Relaxed structures: I4/mmm Ba2ZnN2(101) on I4/mmm Pr2O2Te(101)

1 cell of Ba2ZnN2(101) on 1 of Pr2O2Te(101), with [010] along [010]; the film is strained by +0.2% and −1.6% in the plane and +0.8% along its normal. The learned potential PET-MAD placed the film on the substrate, for up to three pairs of terminations. DFT then relaxed up to 6 Å on each side of the interface, with the rest of the substrate held and the rest of the film rigid, and the same atoms of each slab alone.

The interface (12 Ba, 12 N, 10 O, 10 Pr, 5 Te and 6 Zn atoms), relaxed in r2SCAN+rVV10:
55
Lattice="4.0784 0 0 -2.0392 6.7977 0 0 0 56" pbc="T T F"
Pr 0 0.41 7.045
O 2.039 1.417 7.183
Te 0.001 4.768 8.113
O 0.001 1.121 9.156
Pr 2.039 2.297 9.417
Pr 2.039 6.18 10.794
O 2.039 0.57 11.099
Te 0 3.67 12.095
O 2.039 6.763 13.067
Pr 2.039 1.093 13.422
Pr 2.039 5.025 14.658
O 0 6.152 15.012
Te 0 2.447 15.985
O 2.039 5.54 16.958
Pr 0 6.667 17.312
Pr 2.039 3.801 18.549
O 0 4.928 18.903
Te 0 1.224 19.876
O 2.039 4.337 20.852
Pr 0 5.483 21.173
Pr 2.039 2.654 22.525
O 0 3.755 22.764
Te -0.001 0.068 23.779
O 2.039 3.279 24.88
Pr 0 4.503 25.045
Ba 2.038 1.228 26.539
N 0 5.276 27.386
Zn -0.002 3.57 27.992
N -0.004 1.808 28.392
Ba 2.038 6.057 29.122
Ba 2.038 2.177 30.511
N -0.003 6.474 31.257
Zn -0.003 4.743 31.805
N -0.001 3.032 32.411
Ba 0 0.513 33.174
Ba 2.036 3.442 34.411
N 2.035 0.922 35.165
Zn -0.003 6.013 35.782
N -0.001 4.302 36.388
Ba 0 1.783 37.151
Ba 2.036 4.712 38.388
N 2.035 2.192 39.142
Zn 2.036 0.486 39.759
N -0.001 5.572 40.365
Ba 0 3.054 41.128
Ba 2.036 5.982 42.365
N 2.034 3.463 43.119
Zn 2.036 1.756 43.736
N -0.003 6.788 44.207
Ba 0.002 4.419 45.127
Ba -0.002 0.688 46.262
N 2.034 5.029 47.462
N 2.038 1.411 47.82
Zn 2.039 3.208 47.789
Ba 0 5.963 48.963

The slab of I4/mmm Pr2O2Te(101) alone (10 O, 10 Pr and 5 Te atoms), relaxed in r2SCAN+rVV10:
25
Lattice="4.0784 0 0 -2.0392 6.7977 0 0 0 32" pbc="T T F"
Pr 0 0.41 7.056
O 2.039 1.417 7.194
Te 0.001 4.768 8.124
O 0.001 1.121 9.166
Pr 2.039 2.297 9.428
Pr 2.039 6.18 10.805
O 2.039 0.57 11.11
Te 0 3.67 12.105
O 2.039 6.763 13.078
Pr 2.039 1.093 13.432
Pr 2.039 5.025 14.669
O 0 6.152 15.023
Te 0 2.447 15.996
O 2.039 5.54 16.968
Pr 0 6.667 17.323
Pr 2.039 3.801 18.559
O 0 4.928 18.914
Te 0 1.224 19.887
O 2.04 4.308 20.878
Pr 0 5.495 21.168
Pr 2.039 2.617 22.579
O 0 3.766 22.798
Te 0 0.107 23.773
O 2.04 3.492 24.825
Pr 0 4.532 24.877

The strained slab of I4/mmm Ba2ZnN2(101) alone (12 Ba, 12 N and 6 Zn atoms), relaxed in r2SCAN+rVV10:
30
Lattice="4.0784 0 0 -2.0392 6.7977 0 0 0 35.84" pbc="T T F"
Ba 2.039 0.575 6.742
N -0.002 5.104 7.83
Zn -0.001 3.305 7.891
N -0.001 1.477 8.231
Ba 2.038 5.822 9.423
Ba 2.036 2.11 10.559
N -0.004 6.505 11.465
Zn -0.004 4.749 11.957
N -0.001 3.038 12.563
Ba -0.001 0.519 13.325
Ba 2.036 3.448 14.563
N 2.034 0.928 15.317
Zn -0.004 6.019 15.934
N -0.001 4.308 16.54
Ba -0.001 1.789 17.302
Ba 2.036 4.718 18.54
N 2.034 2.199 19.294
Zn 2.036 0.492 19.911
N -0.002 5.578 20.517
Ba -0.001 3.06 21.279
Ba 2.036 5.988 22.517
N 2.034 3.469 23.27
Zn 2.036 1.762 23.887
N -0.004 6.794 24.359
Ba 0.002 4.425 25.278
Ba -0.003 0.694 26.414
N 2.033 5.035 27.613
Zn 2.038 3.214 27.94
N 2.037 1.417 27.972
Ba 0 5.97 29.114
